Relaxed point defects in RuP3As (P1)

Each is one defect in a periodic cell, named by the atoms that it adds and removes. Nearby atoms may have rearranged, and its site needn't be the most stable one. Unless it was free, the lattice is the bulk crystal's, which may come from another functional.

One interstitial H atom (As15HP45Ru15, charge +1), loosely relaxed in r2SCAN+rVV10:
76
Lattice="-6.1888 4.3181 7.1638 -8.3101 -7.0853 -0.0293 1.2897 -9.8405 7.1572" pbc="T T T"
As -2.42 -2.889 0.665
P -4.816 -5.293 0.838
P -0.643 -1.655 1.522
As -6.631 -6.536 1.622
Ru -4.074 -3.561 2.369
H -0.917 -3.471 2.662
P -5.237 -7.722 3.142
P -7.597 -5.287 3.241
P -2.802 -5.312 3.25
P -1.739 -0.617 3.164
P -10.42 -4.582 3.871
P -5.6 -4.583 3.881
P -6.633 -9.207 3.983
P -0.813 -4.654 3.97
P -7.95 -2.138 3.968
P -3.127 -2.136 3.969
Ru -9.122 -6.309 4.78
Ru -4.304 -6.317 4.784
Ru 0.531 -6.319 4.8
Ru -5.631 0.771 4.794
As -5.214 -10.378 5.475
As -11.356 -3.299 5.472
As -6.539 -3.295 5.478
As -1.732 -3.275 5.511
P -7.679 -8.093 5.603
P -2.853 -8.101 5.598
P -9.007 -1.022 5.593
P -4.181 -1.02 5.601
P -7.043 -11.608 6.229
P -8.377 -4.524 6.227
P -3.56 -4.531 6.236
P -4.892 2.557 6.24
P -10.722 -7.017 6.372
P -5.905 -7.006 6.391
P -1.084 -7.014 6.402
P -7.237 0.075 6.381
Ru -8.348 -9.835 7.13
Ru -3.528 -9.828 7.133
Ru -9.677 -2.757 7.138
Ru -4.85 -2.75 7.139
As -12.078 -5.665 7.837
As -5.923 -12.747 7.853
As -7.258 -5.661 7.855
As -2.435 -5.661 7.868
P -8.346 -15.13 7.99
P -9.676 -8.051 7.998
P -4.859 -8.05 8.008
P -6.193 -0.985 7.993
P -8.966 -11.556 8.703
P -4.146 -11.551 8.711
P -10.299 -4.48 8.715
P -5.472 -4.477 8.713
As -11.488 -9.306 8.771
As -6.671 -9.303 8.789
As -1.855 -9.291 8.796
As -7.997 -2.23 8.798
Ru -7.616 -13.404 9.521
Ru -13.839 -6.325 9.513
Ru -8.949 -6.321 9.524
Ru -4.127 -6.321 9.535
P -10.084 -10.479 10.299
P -5.265 -10.477 10.308
P -6.585 -3.409 10.314
P -12.45 -8.057 10.394
P -7.637 -8.05 10.403
P -2.817 -8.044 10.418
P -10.46 -7.333 11.031
P -5.641 -7.343 11.042
P -11.478 -11.983 11.112
P -7.99 -4.898 11.13
Ru -9.166 -9.071 11.936
As -6.576 -6.049 12.636
P -12.521 -10.865 12.743
P -8.427 -7.27 13.372
P -10.759 -9.766 13.541
Ru -13.2 -12.59 14.274

One interstitial H atom (As15HP45Ru15, charge -1), loosely relaxed in r2SCAN+rVV10:
76
Lattice="-6.1888 4.3181 7.1638 -8.3101 -7.0853 -0.0293 1.2897 -9.8405 7.1572" pbc="T T T"
As -2.397 -2.9 0.691
P -4.819 -5.292 0.833
As -6.637 -6.535 1.625
P -0.62 -1.708 1.563
Ru -4.065 -3.587 2.338
P -5.231 -7.715 3.149
P -7.605 -5.284 3.24
P -1.737 -0.632 3.158
P -2.78 -5.3 3.252
P -6.285 -0.898 3.372
P -10.425 -4.583 3.872
P -5.607 -4.588 3.884
P -0.79 -4.585 3.891
P -6.626 -9.216 3.962
P -7.974 -2.154 4.006
P -3.12 -2.139 3.973
H -5.486 -1.888 4.004
Ru -9.123 -6.313 4.774
Ru -4.306 -6.318 4.79
Ru 0.518 -6.307 4.797
Ru -5.607 0.822 4.848
As -5.214 -10.375 5.472
As -11.354 -3.286 5.47
As -6.576 -3.331 5.508
As -1.728 -3.285 5.483
P -7.677 -8.097 5.593
P -2.853 -8.098 5.601
P -9.01 -1.008 5.6
P -4.15 -1.001 5.636
P -7.064 -11.588 6.218
P -3.566 -4.523 6.229
P -8.383 -4.557 6.25
P -4.878 2.583 6.264
P -10.707 -7.003 6.395
P -5.901 -7.019 6.396
P -1.088 -7 6.394
P -7.226 0.082 6.396
Ru -7.022 -16.908 7.121
Ru -8.373 -9.808 7.103
Ru -3.523 -9.836 7.123
Ru -9.675 -2.753 7.139
Ru -4.859 -2.755 7.145
As -5.94 -12.719 7.858
As -12.072 -5.65 7.857
As -7.261 -5.688 7.872
As -2.45 -5.658 7.863
P -8.36 -15.126 7.988
P -4.913 -8.092 8.023
P -9.666 -8.044 8.007
P -6.19 -0.971 8.015
P -4.115 -11.564 8.662
P -8.978 -11.54 8.688
P -10.29 -4.471 8.728
P -5.483 -4.481 8.718
As -6.659 -9.441 8.802
As -11.492 -9.298 8.776
As -1.866 -9.295 8.801
As -8 -2.227 8.8
Ru -7.627 -13.395 9.52
Ru -13.769 -6.324 9.517
Ru -8.95 -6.331 9.541
Ru -4.136 -6.326 9.537
P -10.091 -10.478 10.296
P -6.594 -3.402 10.318
P -7.631 -8.102 10.366
P -12.458 -8.049 10.397
P -2.823 -8.039 10.427
P -5.648 -7.379 11.033
P -10.462 -7.345 11.04
P -11.488 -11.983 11.109
P -7.988 -4.903 11.14
Ru -9.169 -9.074 11.944
As -6.568 -6.066 12.628
P -12.535 -10.862 12.745
P -8.411 -7.284 13.379
P -10.775 -9.763 13.543
